Relaxed point defects in BeZnSi2P4 (I-4)

Each is one defect in a periodic cell, named by the atoms that it adds and removes. Nearby atoms may have rearranged, and its site needn't be the most stable one. Unless it was free, the lattice is the bulk crystal's, which may come from another functional.

Fe in place of one Be atom (Be5FeP24Si12Zn6, charge -4), relaxed in HSE06:
48
Lattice="2.6211 -7.8634 -5.1778 2.6211 7.8634 -5.1778 7.8634 -2.6211 5.1778" pbc="T T T"
Zn 5.276 -2.61 -7.799
Si 7.847 -0.063 -7.792
P 6.681 -3.917 -6.401
P 3.877 -1.273 -6.418
P 9.133 -1.273 -6.388
P 6.657 1.29 -6.444
P 3.829 3.998 -6.399
Fe 2.636 -7.826 -5.169
Si 5.246 -5.249 -5.23
Be 2.628 -2.596 -5.164
Be 7.924 -2.614 -5.176
Si 5.271 0.024 -5.184
Si 10.512 -0.021 -5.079
Si 5.194 5.25 -5.101
P 9.247 -3.847 -3.952
P 6.554 -1.392 -3.953
P 11.879 -1.367 -3.95
P 3.948 1.394 -3.954
P 6.538 3.833 -3.956
P 3.889 6.657 -3.983
P 6.514 -6.632 -3.947
P 3.972 -3.85 -3.94
P 9.186 1.402 -3.947
Zn 7.908 -5.262 -2.604
Zn 2.614 -5.213 -2.573
Si 5.239 -2.602 -2.574
Si 10.549 -2.555 -2.621
Zn 2.614 0.026 -2.557
Zn 7.872 0.012 -2.576
Si 5.26 2.613 -2.573
Zn 7.872 5.207 -2.561
Si 10.405 2.681 -2.545
P 9.257 -6.59 -1.191
P 6.497 -3.907 -1.235
P 3.99 -1.347 -1.205
P 9.237 -1.338 -1.212
P 1.237 1.279 -1.176
P 6.457 1.305 -1.205
P 9.297 4.033 -1.186
Si 7.928 2.675 -0.07
Be 5.25 -5.248 -0.006
Si 7.845 -2.597 0.047
Be 5.228 -0.009 0.023
Be 10.464 0.034 0.005
P 9.138 1.266 1.219
P 9.143 -4.004 1.255
P 6.569 -1.211 1.291
Si 7.935 -0.009 2.652

Co in place of one Be atom (Be5CoP24Si12Zn6, charge +1, atomic moments summing to 1.8 μB), loosely relaxed in r2SCAN:
48
Lattice="2.6211 -7.8634 -5.1778 2.6211 7.8634 -5.1778 7.8634 -2.6211 5.1778" pbc="T T T"
Co 5.246 -0.001 -10.345
Zn 5.22 -2.625 -7.76
P 6.638 -3.928 -6.424
P 3.859 -1.302 -6.408
P 9.113 -1.316 -6.415
P 6.624 1.299 -6.404
P 3.848 3.932 -6.427
Si 5.258 -5.224 -5.187
Be 2.629 -2.624 -5.173
Be 7.863 -2.612 -5.17
Si 5.239 -0.002 -5.179
P 6.543 -6.613 -3.943
P 3.943 -3.874 -3.939
P 9.184 -3.871 -3.943
P 6.535 -1.373 -3.937
P 11.762 -1.358 -3.9
P 3.937 1.375 -3.946
P 9.182 1.36 -3.946
P 6.543 3.866 -3.934
P 3.959 6.594 -3.906
Si 5.258 -7.849 -2.581
Zn 2.642 -5.243 -2.584
Zn 7.87 -5.246 -2.597
Si 5.246 -2.628 -2.598
Si 10.469 -2.63 -2.575
Zn 2.628 -0.013 -2.612
Zn 7.86 -0.002 -2.596
Si 5.238 2.62 -2.6
P 4.002 -1.321 -1.251
P 1.26 1.341 -1.253
P 9.259 -6.563 -1.244
P 6.484 -3.931 -1.247
P 9.231 -1.318 -1.238
P 6.47 1.312 -1.246
P 9.243 3.888 -1.244
Si 7.864 -7.853 -0.033
Be 5.25 -5.245 -0.011
Si 2.626 -2.631 -0.043
Si 7.859 -2.628 -0.019
Be 5.233 -0.002 -0.002
Be 10.478 -0.004 -0.003
Si 7.841 2.611 -0.009
P 9.159 -3.994 1.227
P 6.563 -1.258 1.227
P 9.165 1.25 1.23
Si 7.872 -5.257 2.55
Zn 5.241 -2.606 2.573
Si 7.857 0.006 2.554

Co in place of one Be atom (Be5CoP24Si12Zn6, charge -1, atomic moments summing to 1.7 μB), loosely relaxed in r2SCAN:
48
Lattice="2.6211 -7.8634 -5.1778 2.6211 7.8634 -5.1778 7.8634 -2.6211 5.1778" pbc="T T T"
Zn 5.253 -2.609 -7.792
Si 7.865 -0.022 -7.771
P 6.655 -3.909 -6.426
P 3.863 -1.298 -6.425
P 9.126 -1.292 -6.417
P 6.624 1.297 -6.431
P 3.867 3.935 -6.421
Si 5.279 -5.207 -5.197
Be 2.626 -2.612 -5.163
Be 7.889 -2.608 -5.18
Si 5.243 0.004 -5.194
Si 10.508 -0.016 -5.159
Be 7.863 2.609 -5.179
Si 5.219 5.244 -5.157
P 11.813 -1.4 -3.952
P 9.188 1.357 -3.953
P 3.929 6.64 -3.952
P 6.534 -6.613 -3.935
P 3.962 -3.864 -3.937
P 9.191 -3.866 -3.943
P 6.535 -1.377 -3.947
P 3.94 1.371 -3.948
P 6.535 3.852 -3.945
Zn 2.614 -5.25 -2.611
Zn 7.875 -5.248 -2.591
Si 5.242 -2.614 -2.58
Si 10.495 -2.602 -2.599
Zn 2.618 0.001 -2.579
Zn 7.857 -0.002 -2.594
Si 5.239 2.614 -2.588
Si 10.462 2.595 -2.585
Zn 7.859 5.236 -2.595
P 9.175 3.849 -1.258
P 9.25 -6.56 -1.228
P 6.485 -3.925 -1.242
P 3.99 -1.335 -1.226
P 9.228 -1.329 -1.238
P 6.445 1.285 -1.24
P 1.295 1.385 -1.24
Si 7.855 -2.624 0.006
Be 5.223 -0.015 0.02
Be 10.476 0.002 -0.004
Si 7.824 2.593 -0.02
P 9.154 1.256 1.222
P 9.144 -4.002 1.256
P 6.577 -1.244 1.255
Si 7.888 0.021 2.596
Co 7.862 -2.637 5.043

Co in place of one Be atom (Be5CoP24Si12Zn6, charge -2, atomic moments summing to 1 μB), relaxed in r2SCAN:
48
Lattice="2.6211 -7.8634 -5.1778 2.6211 7.8634 -5.1778 7.8634 -2.6211 5.1778" pbc="T T T"
Zn 5.264 -2.592 -7.818
Si 7.857 -0.031 -7.791
P 6.633 -3.924 -6.434
P 3.858 -1.291 -6.443
P 9.112 -1.292 -6.418
P 6.633 1.296 -6.44
P 3.854 3.95 -6.408
Si 5.233 -5.246 -5.232
Be 2.621 -2.612 -5.177
Be 7.878 -2.623 -5.189
Si 5.244 0.006 -5.211
Be 7.864 2.611 -5.175
Si 10.495 -0.011 -5.148
Si 5.208 5.261 -5.148
P 6.527 -6.613 -3.953
P 9.196 -3.867 -3.955
P 6.532 -1.379 -3.957
P 3.947 1.367 -3.96
P 9.189 1.369 -3.951
P 3.905 6.668 -3.995
P 3.952 -3.868 -3.948
P 11.797 -1.354 -3.923
P 6.534 3.858 -3.944
Zn 7.881 -5.258 -2.601
Zn 2.612 -5.229 -2.591
Si 5.238 -2.624 -2.593
Si 10.487 -2.584 -2.614
Zn 2.618 0.009 -2.588
Zn 7.854 0.003 -2.599
Si 5.24 2.613 -2.592
Si 10.453 2.624 -2.573
Zn 7.869 5.217 -2.557
P 9.252 -6.578 -1.232
P 6.488 -3.924 -1.246
P 3.992 -1.34 -1.242
P 9.216 -1.33 -1.232
P 1.251 1.286 -1.228
P 6.45 1.292 -1.239
P 9.253 3.908 -1.212
Co 10.418 -10.446 -0.04
Si 7.846 -2.616 0.016
Be 5.221 -0.016 0.01
Be 10.47 0.006 0
Si 7.86 2.62 -0.042
P 9.144 -4.002 1.244
P 9.148 1.252 1.227
P 6.556 -1.249 1.264
Si 7.903 -0.014 2.61

Co in place of one Be atom (Be5CoP24Si12Zn6, atomic moments summing to 2.4 μB), loosely relaxed in r2SCAN:
48
Lattice="2.6211 -7.8634 -5.1778 2.6211 7.8634 -5.1778 7.8634 -2.6211 5.1778" pbc="T T T"
Zn 5.234 -2.623 -7.771
P 6.636 -3.929 -6.43
P 3.863 -1.298 -6.421
P 9.121 -1.307 -6.413
P 6.624 1.29 -6.422
P 3.862 3.936 -6.424
Co 2.628 -7.861 -5.174
Si 5.262 -5.224 -5.188
Be 2.625 -2.62 -5.176
Be 7.869 -2.615 -5.173
Si 5.241 -0.001 -5.185
P 6.536 -6.618 -3.944
P 3.948 -3.87 -3.944
P 9.186 -3.869 -3.942
P 6.533 -1.377 -3.943
P 11.741 -1.349 -3.902
P 3.944 1.374 -3.947
P 9.182 1.371 -3.948
P 6.545 3.851 -3.943
P 3.99 6.586 -3.913
Si 5.265 -7.869 -2.575
Zn 2.634 -5.242 -2.588
Zn 7.865 -5.246 -2.599
Si 5.244 -2.626 -2.591
Si 10.463 -2.622 -2.57
Zn 2.628 -0.012 -2.606
Zn 7.859 -0.001 -2.599
Si 5.242 2.616 -2.592
P 1.275 1.363 -1.277
P 9.217 3.884 -1.267
P 9.246 -6.56 -1.245
P 6.484 -3.929 -1.248
P 3.999 -1.328 -1.248
P 9.224 -1.318 -1.234
P 6.471 1.308 -1.248
Si 7.86 -7.852 -0.01
Be 5.245 -5.25 -0.006
Si 2.633 -2.64 -0.014
Si 7.853 -2.626 -0.009
Be 5.235 -0.005 0.003
Be 10.48 0 0.001
Si 7.84 2.611 -0.009
P 9.153 -3.999 1.23
P 6.564 -1.251 1.232
P 9.158 1.254 1.226
Si 7.867 -5.257 2.572
Zn 5.237 -2.62 2.573
Si 7.858 0.015 2.569

Co in place of one Be atom (Be5CoP24Si12Zn6, charge +2, atomic moments summing to 1 μB), loosely relaxed in r2SCAN:
48
Lattice="2.6211 -7.8634 -5.1778 2.6211 7.8634 -5.1778 7.8634 -2.6211 5.1778" pbc="T T T"
Zn 5.214 -2.624 -7.775
P 6.644 -3.916 -6.437
P 3.862 -1.303 -6.422
P 9.103 -1.309 -6.44
P 6.617 1.293 -6.402
P 3.86 3.893 -6.43
Si 5.284 -5.202 -5.164
Be 2.636 -2.621 -5.177
Be 7.864 -2.602 -5.183
Si 5.231 -0.009 -5.178
P 9.174 -3.874 -3.956
P 11.77 -1.355 -3.965
P 3.959 6.582 -3.96
P 6.561 -6.608 -3.939
P 3.948 -3.863 -3.936
P 6.538 -1.372 -3.945
P 3.924 1.367 -3.924
P 9.182 1.359 -3.935
P 6.553 3.838 -3.916
Si 5.243 -7.835 -2.608
Zn 2.661 -5.26 -2.609
Zn 7.867 -5.231 -2.594
Si 5.259 -2.624 -2.598
Si 10.478 -2.646 -2.606
Zn 2.623 -0.045 -2.585
Zn 7.864 -0.015 -2.599
Si 5.239 2.601 -2.584
P 9.247 -1.325 -1.255
P 9.26 -6.546 -1.249
P 6.486 -3.93 -1.239
P 4.012 -1.333 -1.232
P 1.261 1.343 -1.192
P 6.474 1.286 -1.241
P 9.252 3.877 -1.197
Si 7.85 -7.832 -0.067
Si 2.65 -2.676 -0.054
Be 5.258 -5.249 -0.016
Si 7.874 -2.633 -0.023
Co 0.013 -0.007 0.004
Be 5.241 -0.015 0.012
Be 10.481 -0.028 -0.002
Si 7.823 2.585 0.007
P 9.165 -3.998 1.234
P 6.578 -1.273 1.237
P 9.175 1.229 1.235
Si 7.899 -5.274 2.56
Zn 5.251 -2.611 2.581
Si 7.848 -0.001 2.569

Co in place of one Be atom (Be5CoP24Si12Zn6, charge +2, atomic moments summing to 1.4 μB), relaxed in HSE06:
48
Lattice="2.6211 -7.8634 -5.1778 2.6211 7.8634 -5.1778 7.8634 -2.6211 5.1778" pbc="T T T"
Zn 5.212 -2.635 -7.769
P 6.669 -3.913 -6.424
P 3.85 -1.294 -6.418
P 9.114 -1.303 -6.422
P 6.635 1.281 -6.405
P 3.849 3.91 -6.41
Si 5.287 -5.188 -5.174
Be 2.632 -2.613 -5.178
Be 7.874 -2.595 -5.184
Si 5.237 -0.009 -5.186
P 6.553 -6.611 -3.951
P 9.176 -3.862 -3.965
P 6.535 -1.382 -3.954
P 9.172 1.365 -3.954
P 3.95 -3.85 -3.946
P 11.716 -1.314 -3.911
P 3.934 1.377 -3.946
P 6.562 3.814 -3.933
P 4.016 6.546 -3.918
Si 5.267 -7.848 -2.601
Zn 2.667 -5.247 -2.595
Zn 7.878 -5.239 -2.594
Si 5.259 -2.626 -2.598
Si 10.458 -2.634 -2.595
Zn 2.647 -0.051 -2.598
Zn 7.864 -0.019 -2.598
Si 5.239 2.602 -2.592
P 9.271 -6.553 -1.233
P 6.481 -3.927 -1.232
P 4.02 -1.344 -1.22
P 9.238 -1.331 -1.226
P 6.445 1.279 -1.233
P 1.307 1.39 -1.247
P 9.207 3.825 -1.249
Si 7.849 -7.83 -0.049
Be 5.259 -5.254 -0.024
Si 2.658 -2.683 -0.035
Si 7.864 -2.635 -0.007
Co 0.004 -0.007 -0.001
Be 5.229 -0.019 0.014
Be 10.477 -0.024 -0.003
Si 7.808 2.577 -0.008
P 9.157 -4.01 1.237
P 6.578 -1.252 1.235
P 9.164 1.235 1.218
Si 7.881 -5.289 2.552
Zn 5.248 -2.612 2.566
Si 7.859 0.011 2.567

Co in place of one Be atom (Be5CoP24Si12Zn6, charge +1, atomic moments summing to 2 μB), relaxed in HSE06:
48
Lattice="2.6211 -7.8634 -5.1778 2.6211 7.8634 -5.1778 7.8634 -2.6211 5.1778" pbc="T T T"
Co 5.244 0.002 -10.348
Zn 5.229 -2.641 -7.757
P 6.663 -3.929 -6.404
P 3.849 -1.296 -6.409
P 9.12 -1.303 -6.401
P 6.641 1.287 -6.405
P 3.839 3.941 -6.41
Si 5.268 -5.212 -5.189
Be 2.623 -2.612 -5.174
Be 7.873 -2.601 -5.173
Si 5.242 -0.002 -5.191
P 3.948 -3.855 -3.95
P 9.186 -3.86 -3.954
P 3.945 1.38 -3.961
P 9.171 1.369 -3.962
P 6.548 3.844 -3.952
P 6.54 -6.621 -3.95
P 6.532 -1.378 -3.95
P 11.722 -1.321 -3.865
P 4.01 6.556 -3.878
Si 5.275 -7.861 -2.581
Zn 2.655 -5.232 -2.578
Zn 7.877 -5.249 -2.596
Si 5.249 -2.625 -2.601
Si 10.454 -2.623 -2.572
Zn 2.642 -0.02 -2.616
Zn 7.863 -0.009 -2.595
Si 5.239 2.617 -2.605
P 1.296 1.385 -1.282
P 9.201 3.852 -1.281
P 9.266 -6.565 -1.227
P 6.475 -3.925 -1.239
P 4.01 -1.335 -1.238
P 9.228 -1.327 -1.214
P 6.445 1.301 -1.238
Si 7.861 -7.849 -0.017
Be 5.249 -5.247 -0.018
Si 2.635 -2.643 -0.029
Si 7.846 -2.626 -0.005
Be 5.225 -0.008 -0.002
Be 10.474 -0.003 -0.003
Si 7.826 2.603 -0.026
P 9.145 -4.003 1.23
P 6.562 -1.238 1.231
P 9.151 1.253 1.213
Si 7.859 -5.27 2.547
Zn 5.233 -2.61 2.559
Si 7.864 0.02 2.557

Co in place of one Be atom (Be5CoP24Si12Zn6, atomic moments summing to 2.6 μB), loosely relaxed in HSE06:
48
Lattice="2.6211 -7.8634 -5.1778 2.6211 7.8634 -5.1778 7.8634 -2.6211 5.1778" pbc="T T T"
Zn 5.237 -2.638 -7.764
P 6.656 -3.929 -6.415
P 3.857 -1.29 -6.418
P 9.119 -1.305 -6.406
P 6.643 1.285 -6.417
P 3.848 3.938 -6.413
Co 2.627 -7.858 -5.175
Si 5.271 -5.214 -5.191
Be 2.624 -2.605 -5.169
Be 7.872 -2.607 -5.17
Si 5.245 0.004 -5.19
Be 7.867 2.612 -5.18
P 6.533 -6.623 -3.952
P 3.956 -3.856 -3.955
P 9.188 -3.859 -3.953
P 6.527 -1.382 -3.951
P 3.95 1.38 -3.959
P 9.187 1.378 -3.964
P 6.536 3.835 -3.966
P 11.708 -1.316 -3.875
P 4.03 6.561 -3.888
Si 5.278 -7.87 -2.571
Zn 7.875 -5.252 -2.596
Zn 2.648 -5.233 -2.577
Si 5.244 -2.623 -2.589
Si 10.456 -2.619 -2.568
Zn 2.643 -0.023 -2.611
Zn 7.866 -0.005 -2.6
Si 5.243 2.613 -2.593
Si 10.478 2.6 -2.605
P 1.308 1.401 -1.306
P 9.18 3.852 -1.295
P 9.259 -6.559 -1.223
P 6.473 -3.93 -1.245
P 4.01 -1.336 -1.233
P 9.227 -1.328 -1.222
P 6.453 1.298 -1.24
Si 7.853 -7.852 -0.011
Si 2.633 -2.647 -0.015
Si 7.842 -2.626 -0.011
Be 5.232 -0.009 0.01
Be 10.475 -0.002 0.003
Si 7.827 2.602 -0.019
P 9.137 -4.002 1.228
P 6.569 -1.242 1.231
P 9.144 1.251 1.212
Zn 5.226 -2.624 2.557
Si 7.858 0.026 2.571

Co in place of one Be atom (Be5CoP24Si12Zn6, charge -1, atomic moments summing to 1.8 μB), relaxed in HSE06:
48
Lattice="2.6211 -7.8634 -5.1778 2.6211 7.8634 -5.1778 7.8634 -2.6211 5.1778" pbc="T T T"
Zn 5.259 -2.617 -7.784
Si 7.877 -0.029 -7.768
P 6.67 -3.908 -6.408
P 3.852 -1.292 -6.422
P 9.127 -1.289 -6.407
P 6.64 1.284 -6.426
P 3.853 3.942 -6.41
Si 5.283 -5.2 -5.194
Be 2.622 -2.608 -5.165
Be 7.893 -2.6 -5.174
Si 5.242 0.004 -5.198
Si 10.5 -0.013 -5.155
Be 7.863 2.608 -5.184
Si 5.224 5.232 -5.154
P 9.195 -3.857 -3.95
P 6.527 -1.381 -3.952
P 3.949 1.38 -3.959
P 9.184 1.367 -3.969
P 6.534 3.834 -3.964
P 6.529 -6.622 -3.944
P 3.96 -3.853 -3.945
P 11.777 -1.374 -3.927
P 3.967 6.617 -3.935
Zn 7.881 -5.253 -2.59
Zn 2.623 -5.249 -2.597
Si 5.242 -2.618 -2.581
Si 10.484 -2.596 -2.593
Zn 2.633 -0.007 -2.588
Zn 7.864 -0.006 -2.592
Si 5.239 2.617 -2.587
Si 10.452 2.588 -2.59
Zn 7.852 5.232 -2.607
P 1.323 1.412 -1.266
P 9.158 3.831 -1.284
P 9.261 -6.57 -1.218
P 6.482 -3.919 -1.233
P 3.997 -1.347 -1.219
P 9.23 -1.336 -1.22
P 6.43 1.281 -1.235
Si 7.848 -2.62 0.018
Be 5.215 -0.017 0.017
Be 10.473 0.004 0
Si 7.817 2.594 -0.033
P 9.142 1.262 1.208
P 9.134 -4.012 1.252
P 6.574 -1.227 1.253
Si 7.895 0.027 2.591
Co 7.862 -2.631 5.044

Co in place of one Be atom (Be5CoP24Si12Zn6, charge +3), relaxed in HSE06:
48
Lattice="2.6211 -7.8634 -5.1778 2.6211 7.8634 -5.1778 7.8634 -2.6211 5.1778" pbc="T T T"
Co 5.244 0.013 -10.204
Zn 5.204 -2.643 -7.759
P 6.629 -3.947 -6.42
P 3.859 -1.29 -6.424
P 9.084 -1.304 -6.422
P 6.625 1.285 -6.394
P 3.843 3.904 -6.426
Si 5.239 -5.236 -5.155
Be 2.635 -2.614 -5.199
Be 7.841 -2.602 -5.179
Si 5.227 -0.008 -5.174
P 6.541 -6.624 -3.95
P 3.935 -3.848 -3.955
P 9.185 -3.85 -3.957
P 11.7 -1.322 -3.984
P 3.987 6.545 -3.986
P 6.537 -1.371 -3.949
P 3.932 1.383 -3.93
P 9.159 1.404 -3.918
P 6.568 3.838 -3.908
Si 5.234 -7.844 -2.615
Zn 2.68 -5.258 -2.61
Zn 7.859 -5.226 -2.61
Si 5.256 -2.622 -2.615
Si 10.457 -2.635 -2.582
Zn 2.639 -0.051 -2.606
Zn 7.861 -0.01 -2.59
Si 5.241 2.61 -2.59
P 9.262 -6.546 -1.248
P 6.471 -3.925 -1.243
P 4.024 -1.332 -1.237
P 9.25 -1.311 -1.234
P 1.174 1.265 -1.183
P 6.492 1.332 -1.23
P 9.337 3.96 -1.162
Si 7.802 -7.778 -0.082
Si 2.685 -2.703 -0.077
Be 5.251 -5.233 -0.029
Si 7.864 -2.628 -0.036
Be 5.243 0.007 -0.007
Be 10.482 -0.021 0.003
Si 7.855 2.623 0.038
P 9.172 -3.991 1.204
P 6.562 -1.259 1.205
P 9.172 1.213 1.24
Si 7.926 -5.243 2.547
Zn 5.258 -2.587 2.582
Si 7.813 -0.012 2.554

Co in place of one Be atom (Be5CoP24Si12Zn6, charge -3), relaxed in HSE06:
48
Lattice="2.6211 -7.8634 -5.1778 2.6211 7.8634 -5.1778 7.8634 -2.6211 5.1778" pbc="T T T"
Zn 5.282 -2.603 -7.822
Si 7.848 -0.061 -7.808
P 6.65 1.292 -6.456
P 6.656 -3.928 -6.417
P 3.87 -1.28 -6.44
P 9.124 -1.275 -6.411
P 3.849 3.98 -6.418
Si 5.234 -5.262 -5.247
Be 2.625 -2.603 -5.183
Be 7.903 -2.612 -5.198
Si 5.259 0.017 -5.212
Si 10.512 -0.019 -5.124
Si 5.209 5.263 -5.138
P 6.52 -6.631 -3.961
P 3.965 -3.86 -3.963
P 9.225 -3.842 -3.967
P 6.543 -1.382 -3.966
P 11.851 -1.387 -3.989
P 3.956 1.387 -3.968
P 9.198 1.401 -3.965
P 6.538 3.849 -3.976
P 3.902 6.663 -4.009
Zn 7.905 -5.262 -2.619
Zn 2.599 -5.236 -2.612
Si 5.24 -2.615 -2.601
Si 10.537 -2.561 -2.639
Zn 2.618 0.02 -2.581
Zn 7.877 0.012 -2.602
Si 5.256 2.624 -2.598
Si 10.426 2.666 -2.562
Zn 7.876 5.213 -2.582
P 6.492 -3.914 -1.258
P 9.266 -6.586 -1.223
P 4.006 -1.339 -1.234
P 9.244 -1.336 -1.238
P 1.226 1.271 -1.206
P 6.467 1.317 -1.235
P 9.287 4.003 -1.209
Si 7.909 2.666 -0.071
Be 5.248 -5.251 -0.02
Si 7.853 -2.608 0.007
Be 5.236 -0.002 0.002
Be 10.476 0.025 -0.014
P 9.142 -4.003 1.235
P 6.576 -1.224 1.249
P 9.144 1.256 1.208
Si 7.925 -0.02 2.621
Co 7.869 -2.601 5.161

Co in place of one Be atom (Be5CoP24Si12Zn6, charge -2, atomic moments summing to 1.2 μB), relaxed in HSE06:
48
Lattice="2.6211 -7.8634 -5.1778 2.6211 7.8634 -5.1778 7.8634 -2.6211 5.1778" pbc="T T T"
Zn 5.27 -2.603 -7.811
Si 7.863 -0.045 -7.784
P 6.646 -3.926 -6.417
P 3.854 -1.287 -6.435
P 9.117 -1.291 -6.408
P 6.644 1.284 -6.434
P 3.841 3.958 -6.403
Si 5.236 -5.241 -5.229
Be 7.884 -2.616 -5.184
Si 5.243 0.007 -5.205
Be 7.859 2.613 -5.181
Si 10.494 -0.007 -5.14
Si 5.206 5.255 -5.143
P 6.516 -6.626 -3.957
P 3.953 -3.858 -3.959
P 9.206 -3.856 -3.963
P 6.526 -1.388 -3.96
P 3.951 1.38 -3.965
P 9.185 1.378 -3.966
P 6.529 3.848 -3.956
P 3.925 6.66 -3.981
P 11.785 -1.346 -3.91
Zn 7.888 -5.262 -2.609
Zn 2.619 -5.227 -2.583
Si 5.235 -2.624 -2.591
Si 10.489 -2.585 -2.61
Zn 2.624 0.003 -2.59
Zn 7.863 -0.004 -2.598
Si 5.24 2.615 -2.588
Si 10.445 2.619 -2.583
Zn 7.875 5.211 -2.573
P 9.259 -6.58 -1.222
P 6.482 -3.924 -1.245
P 3.996 -1.345 -1.228
P 9.222 -1.34 -1.222
P 1.258 1.305 -1.239
P 6.443 1.292 -1.233
P 9.245 3.89 -1.227
Co 10.4 -10.43 -0.056
Be 10.481 -5.226 0.001
Si 7.837 -2.615 0.016
Be 5.218 -0.014 0.01
Be 10.466 0.008 0
Si 7.858 2.619 -0.047
P 9.132 -4.008 1.237
P 9.14 1.249 1.219
P 6.563 -1.231 1.257
Si 7.907 -0.008 2.608
